Relaxed surfaces of SrLaInO4 (Pca21)

Miller indices refer to the conventional cell with roughly a = 12.5 Å, b = 6.0 Å, c = 6.0 Å. A slab's termination, or an adsorbate's site, needn't be the most stable one. Unless it was free, the lattice is the bulk crystal's, which may come from another functional.

A (100) slab with H added as an adsorbate (HIn4La4O16Sr4, net moment 0.8 μB), relaxed in r2SCAN with the first 18 atoms held:
29
Lattice="5.8598 0 0 0 5.9453 0 0 0 26.2991" pbc="T T F"
O 5.311 4.117 6.628
O 3.44 1.257 6.666
La 5.581 1.88 6.931
Sr 2.97 4.773 6.889
O 1.006 0.364 8.333
O 1.693 3.303 8.407
In 2.811 1.465 8.739
In 5.787 4.498 8.73
O 4.615 2.676 9.066
O 3.96 5.588 9.14
Sr 5.822 1.203 10.622
La 2.783 4.109 10.588
O 2.408 1.768 10.867
O 0.449 4.615 10.935
O 5.338 1.768 12.932
O 3.379 4.615 12.864
Sr 2.893 1.203 13.177
La 5.713 4.109 13.211
O 1.044 5.585 14.607
O 1.693 2.674 14.761
In 2.835 4.461 15.005
In 5.759 1.459 15.05
O 3.957 0.295 15.487
O 4.565 3.256 15.462
La 2.712 1.738 16.919
Sr 5.731 4.822 17.016
O 0.603 1.207 17.062
O 2.264 4.188 17.209
H 2.807 4.652 17.891
